Relaxed structures from a DFT study of the B20 CoSi(001) / 4 atomic planes of bcc Ta(110) / B20 CoSi(001) junction

They can include metastable forms and reference structures, such as a clean host or a free molecule. Learned potentials proposed many of the starting structures, and made any amorphous part.

The stack (Co100Si100Ta48), relaxed in r2SCAN under constraints:
248
Lattice="9.6487 0 0 0 9.8377 0 0 0 44" pbc="T T F"
Co 8.28 0.739 6.5
Co 2.491 2.706 6.5
Co 6.35 4.674 6.5
Co 0.561 6.641 6.5
Co 4.421 8.609 6.5
Si 4.2 1.167 6.55
Si 8.06 3.135 6.55
Si 2.27 5.102 6.55
Si 6.13 7.07 6.55
Si 0.341 9.037 6.55
Co 2.33 0.159 7.418
Si 0.579 1.783 7.374
Co 6.19 2.127 7.418
Si 4.439 3.75 7.374
Co 0.4 4.094 7.418
Si 8.298 5.718 7.374
Co 4.26 6.062 7.418
Si 2.509 7.685 7.374
Co 8.119 8.029 7.418
Si 6.368 9.653 7.374
Co 3.861 1.965 8.701
Co 7.72 3.932 8.701
Co 1.931 5.9 8.701
Co 5.79 7.867 8.701
Co 0.001 9.835 8.701
Si 7.94 1.536 8.751
Si 2.151 3.503 8.751
Si 6.011 5.471 8.751
Si 0.221 7.438 8.751
Si 4.081 9.406 8.751
Co 5.951 0.577 9.619
Si 1.913 0.92 9.576
Co 0.162 2.544 9.619
Si 5.772 2.888 9.576
Co 4.021 4.512 9.619
Si 9.632 4.855 9.576
Co 7.881 6.479 9.619
Si 3.842 6.823 9.576
Co 2.091 8.447 9.619
Si 7.702 8.791 9.576
Co 8.273 0.736 10.912
Co 2.481 2.701 10.899
Co 6.354 4.686 10.909
Si 2.271 5.117 10.945
Co 0.555 6.651 10.916
Co 4.419 8.611 10.915
Si 4.194 1.154 10.952
Si 8.055 3.138 10.954
Si 6.133 7.083 10.968
Si 0.335 9.037 10.963
Si 4.447 3.744 11.747
Co 2.331 0.14 11.827
Si 0.568 1.772 11.776
Co 6.197 2.12 11.801
Co 0.392 4.105 11.796
Si 8.292 5.731 11.788
Co 4.271 6.076 11.817
Si 2.514 7.694 11.786
Co 8.118 8.029 11.837
Si 6.369 9.651 11.791
Co 3.874 1.955 13.07
Si 2.135 3.502 13.096
Co 7.728 3.949 13.1
Co 1.946 5.937 13.087
Co 5.801 7.893 13.132
Co 9.635 9.835 13.112
Si 7.926 1.534 13.195
Si 6.027 5.503 13.196
Si 0.215 7.465 13.203
Si 4.07 9.389 13.219
Si 5.789 2.921 13.923
Co 4.036 4.51 13.914
Si 9.638 4.868 13.936
Co 5.952 0.586 14.031
Si 1.875 0.871 13.969
Co 0.112 2.558 13.998
Si 3.886 6.829 14.004
Si 7.716 8.801 14.027
Co 7.871 6.502 14.07
Co 2.079 8.439 14.099
Co 2.43 2.637 15.145
Co 6.407 4.653 15.348
Si 2.351 5.116 15.289
Co 0.606 6.604 15.323
Co 8.261 0.729 15.399
Si 4.158 1.127 15.426
Co 4.42 8.546 15.432
Si 8.09 3.12 15.606
Si 6.18 7.037 15.706
Si 0.417 8.979 15.689
Si 4.254 3.577 15.961
Si 0.546 1.81 16.138
Co 6.032 2.18 16.107
Co 0.588 4.088 16.076
Si 8.427 5.575 16.138
Co 4.322 5.862 16.185
Si 2.55 7.49 16.23
Si 6.329 9.684 16.186
Co 2.332 0.218 16.26
Co 8.134 8.02 16.262
Ta 2.309 2.239 18.063
Ta 2.24 5.399 18.053
Ta 9.575 7.053 18.148
Ta 9.514 0.363 18.15
Ta 4.671 0.549 18.155
Ta 7.119 2.033 18.197
Ta 6.925 5.658 18.198
Ta 4.561 7.188 18.232
Ta 9.355 3.838 18.251
Ta 4.784 3.854 18.336
Ta 7.059 8.673 18.413
Ta 2.249 8.787 18.396
Ta 2.244 3.809 20.438
Ta 9.49 2.137 20.502
Ta 4.666 2.16 20.518
Ta 7.067 3.834 20.485
Ta 9.479 5.486 20.538
Ta 2.238 7.069 20.546
Ta 9.486 8.717 20.548
Ta 7.071 0.533 20.595
Ta 2.27 0.585 20.552
Ta 4.64 5.489 20.58
Ta 7.064 7.07 20.635
Ta 4.659 8.743 20.578
Ta 9.489 3.859 22.729
Ta 4.633 0.497 22.844
Ta 9.483 0.544 22.768
Ta 2.247 2.167 22.809
Ta 7.071 2.195 22.826
Ta 4.672 3.834 22.824
Ta 2.273 5.416 22.775
Ta 7.081 5.436 22.818
Ta 4.664 7.097 22.917
Ta 9.496 7.088 22.886
Ta 2.247 8.751 22.871
Ta 7.058 8.784 22.859
Ta 9.502 2.27 24.928
Ta 4.663 2.141 25.016
Ta 2.17 7.016 25.007
Ta 2.329 3.719 25.115
Ta 7.204 7.106 25.105
Ta 7.043 0.713 25.215
Ta 7.016 3.878 25.179
Ta 9.629 5.284 25.21
Ta 9.464 8.911 25.173
Ta 2.242 0.545 25.289
Ta 4.674 5.491 25.277
Ta 4.606 8.639 25.302
Co 4.513 0.85 27.132
Co 8.362 2.904 27.089
Si 4.262 3.516 27.147
Co 2.534 5.137 27.149
Si 0.468 1.248 27.175
Si 8.05 5.378 27.213
Co 6.292 6.857 27.272
Co 0.772 8.747 27.292
Si 6.29 9.154 27.259
Si 2.57 7.409 27.385
Si 0.668 3.947 27.623
Si 6.385 2.016 27.675
Si 8.372 7.875 27.78
Co 2.44 2.373 27.922
Si 2.626 0.058 28.01
Co 8.2 0.339 27.999
Co 6.235 4.32 28.032
Co 0.45 6.293 28.026
Si 4.452 5.971 28.051
Co 4.398 8.316 28.236
Co 5.89 0.316 29.335
Si 4.158 1.808 29.343
Co 0.09 2.245 29.251
Si 8.016 3.756 29.339
Co 3.901 4.184 29.348
Co 7.785 6.179 29.346
Si 2.182 5.74 29.412
Si 0.287 9.668 29.406
Si 6.111 7.719 29.478
Co 2.012 8.139 29.457
Si 7.785 1.215 30.149
Si 1.964 3.167 30.146
Co 6.011 2.814 30.247
Co 0.204 4.776 30.245
Si 5.839 5.116 30.204
Si 0.041 7.096 30.199
Co 2.158 0.869 30.253
Co 4.076 6.748 30.312
Co 7.956 8.73 30.282
Si 3.922 9.096 30.278
Co 8.358 2.971 31.523
Co 2.556 4.93 31.547
Co 4.492 1.033 31.553
Si 0.411 1.448 31.575
Si 4.269 3.403 31.586
Si 8.136 5.362 31.593
Co 6.429 6.901 31.569
Si 2.334 7.332 31.628
Co 0.625 8.887 31.566
Si 6.212 9.331 31.6
Si 2.575 0.102 32.422
Si 6.447 2.061 32.405
Si 0.648 4.02 32.404
Si 4.514 5.987 32.432
Si 8.371 7.965 32.426
Co 8.196 0.447 32.451
Co 2.396 2.405 32.452
Co 6.263 4.366 32.455
Co 0.464 6.33 32.464
Co 4.34 8.312 32.469
Co 5.864 0.27 33.749
Co 0.075 2.238 33.749
Co 3.935 4.205 33.749
Co 7.794 6.173 33.749
Co 2.005 8.141 33.749
Si 4.155 1.809 33.799
Si 8.015 3.777 33.799
Si 2.225 5.744 33.799
Si 6.085 7.712 33.799
Si 0.296 9.679 33.799
Si 7.776 1.194 34.623
Si 1.987 3.161 34.623
Si 5.846 5.129 34.623
Si 0.057 7.096 34.623
Si 3.917 9.064 34.623
Co 2.166 0.85 34.667
Co 6.025 2.817 34.667
Co 0.236 4.785 34.667
Co 4.095 6.753 34.667
Co 7.955 8.72 34.667
Co 4.495 1.012 35.95
Co 8.354 2.979 35.95
Co 2.565 4.947 35.95
Co 6.424 6.915 35.95
Co 0.635 8.882 35.95
Si 0.415 1.441 36
Si 4.274 3.408 36
Si 8.134 5.376 36
Si 2.345 7.343 36
Si 6.204 9.311 36
Si 2.583 0.089 36.824
Si 6.443 2.056 36.824
Si 0.653 4.024 36.824
Si 4.513 5.991 36.824
Si 8.372 7.959 36.824
Co 8.194 0.432 36.868
Co 2.404 2.4 36.868
Co 6.264 4.368 36.868
Co 0.475 6.335 36.868
Co 4.334 8.303 36.868

The stack (Co100Si100Ta48), relaxed in r2SCAN under constraints:
248
Lattice="9.6487 0 0 0 9.8377 0 0 0 44" pbc="T T F"
Co 8.28 0.739 6.5
Co 2.491 2.706 6.5
Co 6.35 4.674 6.5
Co 0.561 6.641 6.5
Co 4.421 8.609 6.5
Si 4.2 1.167 6.55
Si 8.06 3.135 6.55
Si 2.27 5.102 6.55
Si 6.13 7.07 6.55
Si 0.341 9.037 6.55
Co 2.33 0.159 7.418
Si 0.579 1.783 7.374
Co 6.19 2.127 7.418
Si 4.439 3.75 7.374
Co 0.4 4.094 7.418
Si 8.298 5.718 7.374
Co 4.26 6.062 7.418
Si 2.509 7.685 7.374
Co 8.119 8.029 7.418
Si 6.368 9.653 7.374
Co 3.861 1.965 8.701
Co 7.72 3.932 8.701
Co 1.931 5.9 8.701
Co 5.79 7.867 8.701
Co 0.001 9.835 8.701
Si 7.94 1.536 8.751
Si 2.151 3.503 8.751
Si 6.011 5.471 8.751
Si 0.221 7.438 8.751
Si 4.081 9.406 8.751
Co 5.951 0.577 9.619
Si 1.913 0.92 9.576
Co 0.162 2.544 9.619
Si 5.772 2.888 9.576
Co 4.021 4.512 9.619
Si 9.632 4.855 9.576
Co 7.881 6.479 9.619
Si 3.842 6.823 9.576
Co 2.091 8.447 9.619
Si 7.702 8.791 9.576
Co 8.284 0.75 10.909
Si 4.201 1.181 10.946
Co 2.485 2.715 10.915
Co 6.348 4.675 10.914
Co 0.555 6.638 10.911
Co 4.411 8.604 10.899
Si 8.063 3.147 10.968
Si 2.265 5.101 10.964
Si 6.124 7.056 10.952
Si 0.337 9.04 10.953
Si 6.377 9.646 11.747
Co 2.323 0.17 11.796
Si 0.574 1.796 11.787
Co 6.202 2.139 11.817
Si 4.443 3.758 11.786
Co 0.4 4.093 11.837
Si 8.299 5.716 11.79
Co 4.261 6.042 11.827
Si 2.499 7.675 11.775
Co 8.128 8.022 11.801
Co 0.009 0.014 13.099
Co 3.876 2.002 13.087
Co 7.731 3.958 13.129
Co 1.916 5.9 13.109
Co 5.804 7.857 13.07
Si 4.066 9.404 13.097
Si 7.957 1.567 13.195
Si 2.145 3.53 13.205
Si 6 5.453 13.218
Si 0.207 7.437 13.193
Co 5.966 0.574 13.915
Si 1.919 0.932 13.936
Si 7.72 8.821 13.922
Si 5.816 2.892 14.003
Si 9.645 4.864 14.026
Co 7.881 6.487 14.032
Si 3.805 6.773 13.968
Co 2.042 8.46 13.998
Co 0.151 2.567 14.073
Co 4.008 4.505 14.1
Co 4.362 8.538 15.145
Co 8.337 0.715 15.345
Si 4.281 1.179 15.29
Co 2.536 2.668 15.323
Co 6.351 4.61 15.429
Co 0.543 6.629 15.394
Si 6.088 7.026 15.425
Si 0.371 9.022 15.602
Si 8.11 3.099 15.707
Si 2.344 5.043 15.69
Si 6.189 9.477 15.959
Co 2.516 0.152 16.077
Si 0.71 1.638 16.14
Si 2.475 7.711 16.134
Co 7.966 8.08 16.107
Co 6.254 1.923 16.188
Si 4.482 3.556 16.228
Si 8.262 5.747 16.187
Co 0.413 4.086 16.266
Co 4.259 6.119 16.261
Ta 4.159 1.463 18.041
Ta 1.775 6.276 18.148
Ta 6.591 6.453 18.144
Ta 4.223 8.138 18.066
Ta 8.854 1.704 18.197
Ta 1.835 3.109 18.156
Ta 6.489 3.258 18.226
Ta 9.037 7.944 18.203
Ta 1.634 9.718 18.255
Ta 6.696 9.757 18.343
Ta 8.98 4.746 18.424
Ta 4.159 4.853 18.392
Ta 4.158 9.701 20.448
Ta 1.748 1.537 20.528
Ta 4.156 3.116 20.517
Ta 1.739 4.796 20.542
Ta 1.76 8.031 20.527
Ta 6.584 8.06 20.544
Ta 9.006 9.716 20.507
Ta 6.578 1.537 20.559
Ta 8.984 3.132 20.61
Ta 6.586 4.839 20.552
Ta 4.17 6.499 20.555
Ta 8.997 6.472 20.614
Ta 4.165 1.455 22.742
Ta 8.988 1.477 22.846
Ta 1.759 3.187 22.833
Ta 6.571 3.151 22.841
Ta 4.172 4.808 22.764
Ta 9.002 4.856 22.849
Ta 1.731 9.74 22.765
Ta 6.573 9.708 22.798
Ta 1.76 6.438 22.87
Ta 6.572 6.405 22.862
Ta 4.159 8.097 22.863
Ta 8.971 8.086 22.906
Ta 4.147 3.073 24.922
Ta 8.984 3.19 25.025
Ta 1.819 8.173 25.006
Ta 1.682 1.615 25.108
Ta 6.444 8.076 25.101
Ta 4.031 0.039 25.225
Ta 6.618 1.445 25.153
Ta 6.601 4.621 25.232
Ta 4.188 6.265 25.157
Ta 1.761 4.79 25.311
Ta 9.043 6.538 25.294
Ta 8.97 9.684 25.295
Co 1.501 0.188 27.139
Co 5.312 2.428 27.083
Co 9.164 4.478 27.132
Si 9.424 1.816 27.152
Si 3.569 4.088 27.175
Si 5.633 9.787 27.209
Si 7.391 6.008 27.27
Co 3.268 6.416 27.295
Co 7.384 8.299 27.272
Si 1.474 7.751 27.389
Si 3.361 1.382 27.626
Si 7.291 3.311 27.677
Si 5.311 7.288 27.795
Co 1.593 2.957 27.927
Co 7.446 1.009 28.028
Co 5.483 4.987 28.012
Si 1.408 5.267 28.019
Co 3.582 8.873 28.031
Si 9.23 9.19 28.042
Co 9.289 6.849 28.238
Co 0.133 1.14 29.346
Si 5.665 1.573 29.336
Co 3.943 3.082 29.252
Si 9.524 3.518 29.348
Co 7.794 5.01 29.34
Co 5.898 8.988 29.346
Si 3.747 5.497 29.412
Si 1.851 9.426 29.411
Co 2.024 7.026 29.46
Si 7.574 7.448 29.479
Si 2.07 2.16 30.147
Si 7.844 0.211 30.201
Co 3.831 0.552 30.246
Co 7.672 2.511 30.249
Si 5.899 4.112 30.154
Si 3.995 8.071 30.202
Co 1.876 4.458 30.256
Si 0.112 6.07 30.28
Co 5.729 6.436 30.286
Co 9.608 8.418 30.311
Co 1.478 0.398 31.547
Co 5.324 2.356 31.524
Si 9.414 1.924 31.587
Si 3.623 3.879 31.578
Co 9.191 4.294 31.554
Si 7.472 5.835 31.603
Co 3.409 6.279 31.567
Si 1.699 7.833 31.629
Co 7.254 8.265 31.569
Si 5.547 9.804 31.595
Si 3.386 1.308 32.404
Si 7.236 3.266 32.406
Si 1.459 5.225 32.423
Si 5.312 7.201 32.427
Si 9.169 9.179 32.432
Co 7.42 0.962 32.456
Co 1.637 2.922 32.453
Co 5.487 4.881 32.453
Co 9.344 6.854 32.471
Co 3.569 8.836 32.466
Co 0.1 1.122 33.749
Co 3.959 3.089 33.749
Co 7.818 5.057 33.749
Co 2.029 7.025 33.749
Co 5.889 8.992 33.749
Si 5.668 1.551 33.799
Si 9.528 3.518 33.799
Si 3.739 5.486 33.799
Si 7.598 7.453 33.799
Si 1.809 9.421 33.799
Si 7.837 0.199 34.624
Si 2.047 2.166 34.624
Si 5.907 4.134 34.624
Si 0.118 6.101 34.624
Si 3.977 8.069 34.624
Co 3.798 0.542 34.667
Co 7.658 2.51 34.667
Co 1.869 4.478 34.667
Co 5.728 6.445 34.667
Co 9.588 8.413 34.667
Co 1.469 0.38 35.95
Si 9.409 1.919 36
Co 5.329 2.348 35.95
Si 3.619 3.887 36
Co 9.188 4.315 35.95
Si 7.479 5.854 36
Co 3.399 6.283 35.95
Si 1.69 7.822 36
Co 7.258 8.251 35.95
Si 5.549 9.789 36
Si 3.381 1.304 36.825
Si 7.24 3.271 36.825
Si 1.451 5.239 36.825
Si 5.311 7.206 36.825
Si 9.17 9.174 36.825
Co 7.419 0.96 36.868
Co 1.63 2.927 36.868
Co 5.489 4.895 36.868
Co 9.349 6.862 36.868
Co 3.56 8.83 36.868

The stack (Co100Si100Ta48), relaxed in r2SCAN under constraints:
248
Lattice="9.6487 0 0 0 9.8377 0 0 0 44" pbc="T T F"
Co 8.28 0.739 6.5
Co 2.491 2.706 6.5
Co 6.35 4.674 6.5
Co 0.561 6.641 6.5
Co 4.421 8.609 6.5
Si 4.2 1.167 6.55
Si 8.06 3.135 6.55
Si 2.27 5.102 6.55
Si 6.13 7.07 6.55
Si 0.341 9.037 6.55
Co 2.33 0.159 7.418
Si 0.579 1.783 7.374
Co 6.19 2.127 7.418
Si 4.439 3.75 7.374
Co 0.4 4.094 7.418
Si 8.298 5.718 7.374
Co 4.26 6.062 7.418
Si 2.509 7.685 7.374
Co 8.119 8.029 7.418
Si 6.368 9.653 7.374
Co 3.861 1.965 8.701
Co 7.72 3.932 8.701
Co 1.931 5.9 8.701
Co 5.79 7.867 8.701
Co 0.001 9.835 8.701
Si 7.94 1.536 8.751
Si 2.151 3.503 8.751
Si 6.011 5.471 8.751
Si 0.221 7.438 8.751
Si 4.081 9.406 8.751
Co 5.951 0.577 9.619
Si 1.913 0.92 9.576
Co 0.162 2.544 9.619
Si 5.772 2.888 9.576
Co 4.021 4.512 9.619
Si 9.632 4.855 9.576
Co 7.881 6.479 9.619
Si 3.842 6.823 9.576
Co 2.091 8.447 9.619
Si 7.702 8.791 9.576
Co 8.274 0.736 10.911
Co 2.481 2.702 10.9
Co 6.354 4.686 10.909
Si 2.271 5.117 10.946
Co 0.555 6.651 10.916
Co 4.418 8.61 10.914
Si 4.194 1.153 10.951
Si 8.056 3.138 10.953
Si 6.133 7.083 10.968
Si 0.335 9.036 10.963
Si 4.447 3.744 11.747
Co 2.331 0.14 11.827
Si 0.569 1.773 11.775
Co 6.198 2.12 11.8
Co 0.392 4.106 11.797
Si 8.293 5.732 11.789
Co 4.271 6.075 11.817
Si 2.513 7.694 11.787
Co 8.118 8.029 11.837
Si 6.369 9.65 11.79
Co 3.875 1.954 13.07
Si 2.136 3.503 13.096
Co 7.729 3.949 13.099
Co 1.946 5.936 13.089
Co 5.801 7.893 13.131
Co 9.635 9.834 13.11
Si 7.927 1.534 13.193
Si 6.028 5.503 13.196
Si 0.215 7.465 13.206
Si 4.069 9.388 13.217
Si 5.792 2.921 13.92
Co 4.035 4.511 13.914
Si 9.639 4.869 13.938
Co 5.953 0.585 14.027
Si 1.874 0.872 13.968
Co 0.113 2.558 13.997
Si 3.885 6.827 14.005
Si 7.716 8.801 14.028
Co 7.872 6.502 14.072
Co 2.076 8.441 14.102
Co 2.434 2.638 15.144
Co 6.408 4.652 15.345
Si 2.354 5.113 15.299
Co 0.608 6.603 15.329
Co 8.261 0.73 15.4
Si 4.158 1.124 15.418
Co 4.418 8.544 15.427
Si 8.091 3.121 15.605
Si 6.177 7.036 15.708
Si 0.416 8.977 15.704
Si 4.267 3.57 15.952
Si 0.549 1.809 16.132
Co 6.038 2.173 16.103
Co 0.588 4.086 16.077
Si 8.427 5.578 16.141
Co 4.325 5.859 16.195
Si 2.555 7.49 16.23
Si 6.322 9.685 16.181
Co 2.33 0.225 16.264
Co 8.127 8.022 16.267
Ta 2.283 2.26 18.077
Ta 2.222 5.42 18.06
Ta 9.492 0.389 18.156
Ta 4.653 0.565 18.15
Ta 7.088 2.072 18.213
Ta 9.341 3.853 18.248
Ta 6.915 5.644 18.193
Ta 9.551 7.054 18.167
Ta 4.551 7.204 18.24
Ta 4.738 3.884 18.33
Ta 7.043 8.691 18.411
Ta 2.227 8.802 18.388
Ta 2.243 0.627 20.548
Ta 4.644 2.203 20.532
Ta 9.47 2.161 20.519
Ta 2.219 3.824 20.487
Ta 7.063 3.822 20.511
Ta 9.469 5.465 20.543
Ta 2.233 7.06 20.53
Ta 9.461 8.746 20.53
Ta 7.041 0.576 20.598
Ta 4.635 5.484 20.581
Ta 7.039 7.081 20.591
Ta 4.639 8.783 20.557
Ta 9.478 0.579 22.771
Ta 2.232 2.174 22.839
Ta 9.464 3.83 22.849
Ta 2.235 5.457 22.791
Ta 7.037 5.485 22.803
Ta 9.475 7.059 22.762
Ta 2.235 8.744 22.836
Ta 7.041 8.794 22.838
Ta 4.635 0.62 22.853
Ta 7.055 2.189 22.872
Ta 4.63 3.82 22.89
Ta 4.622 7.083 22.854
Ta 9.46 8.674 24.935
Ta 7.13 3.917 25.021
Ta 4.64 8.781 25.028
Ta 2.098 3.83 25.101
Ta 6.983 7.206 25.119
Ta 2.258 0.382 25.206
Ta 9.484 2.033 25.165
Ta 9.33 5.64 25.21
Ta 2.288 7.051 25.166
Ta 7.055 0.547 25.297
Ta 4.688 2.292 25.293
Ta 4.627 5.426 25.279
Co 4.793 0.234 27.133
Co 6.776 5.78 27.15
Co 0.938 8.012 27.084
Si 1.264 5.538 27.207
Si 5.048 7.399 27.15
Si 8.83 9.668 27.184
Si 3.02 1.761 27.262
Co 8.538 2.164 27.295
Co 3.017 4.053 27.272
Si 6.745 3.503 27.394
Si 8.641 6.964 27.64
Si 2.92 8.901 27.667
Si 0.938 3.04 27.778
Co 6.865 8.542 27.931
Co 1.109 0.736 27.996
Si 6.68 1.019 28.018
Co 8.859 4.622 28.026
Si 4.857 4.943 28.046
Co 3.073 6.598 28.029
Co 4.913 2.6 28.24
Co 3.418 0.761 29.336
Co 1.524 4.736 29.344
Co 5.406 6.729 29.349
Si 1.294 7.159 29.339
Co 9.219 8.67 29.255
Si 5.147 9.107 29.346
Si 9.024 1.246 29.409
Si 7.127 5.175 29.414
Co 7.297 2.776 29.462
Si 3.198 3.197 29.479
Si 7.343 7.748 30.15
Si 9.27 3.82 30.2
Si 3.469 5.799 30.204
Co 9.105 6.14 30.244
Co 3.297 8.1 30.25
Si 1.524 9.701 30.15
Co 7.151 0.207 30.256
Si 5.387 1.82 30.281
Co 1.353 2.185 30.282
Co 5.233 4.169 30.313
Co 6.752 5.985 31.549
Co 0.95 7.943 31.524
Co 4.816 0.044 31.555
Si 3.097 1.584 31.602
Co 8.684 2.029 31.567
Si 6.974 3.583 31.63
Co 2.879 4.014 31.569
Si 1.173 5.554 31.594
Si 5.039 7.512 31.588
Si 8.898 9.467 31.578
Si 6.734 0.975 32.424
Si 0.938 2.95 32.427
Si 4.794 4.928 32.433
Si 8.661 6.895 32.405
Si 2.862 8.853 32.407
Co 1.113 0.631 32.453
Co 4.969 2.603 32.471
Co 8.845 4.586 32.465
Co 3.045 6.549 32.456
Co 6.912 8.51 32.453
Co 3.444 0.807 33.75
Si 9.013 1.236 33.8
Co 7.304 2.774 33.75
Si 3.224 3.203 33.8
Co 1.515 4.742 33.75
Si 7.083 5.171 33.8
Co 5.374 6.71 33.75
Si 1.294 7.138 33.8
Co 9.234 8.677 33.75
Si 5.154 9.106 33.8
Si 5.392 1.851 34.625
Si 9.252 3.819 34.625
Si 3.462 5.786 34.625
Si 7.322 7.754 34.625
Si 1.533 9.721 34.625
Co 7.143 0.227 34.668
Co 1.354 2.195 34.668
Co 5.213 4.162 34.668
Co 9.073 6.13 34.668
Co 3.284 8.098 34.668
Co 4.814 0.065 35.951
Si 3.105 1.604 36.001
Co 8.673 2.033 35.951
Si 6.964 3.572 36.001
Co 2.884 4 35.951
Si 1.175 5.539 36.001
Co 6.744 5.968 35.951
Si 5.034 7.507 36.001
Co 0.955 7.936 35.951
Si 8.894 9.474 36.001
Si 6.726 0.989 36.826
Si 0.936 2.956 36.826
Si 4.796 4.924 36.826
Si 8.655 6.891 36.826
Si 2.866 8.859 36.826
Co 1.115 0.645 36.869
Co 4.975 2.612 36.869
Co 8.834 4.58 36.869
Co 3.045 6.547 36.869
Co 6.904 8.515 36.869
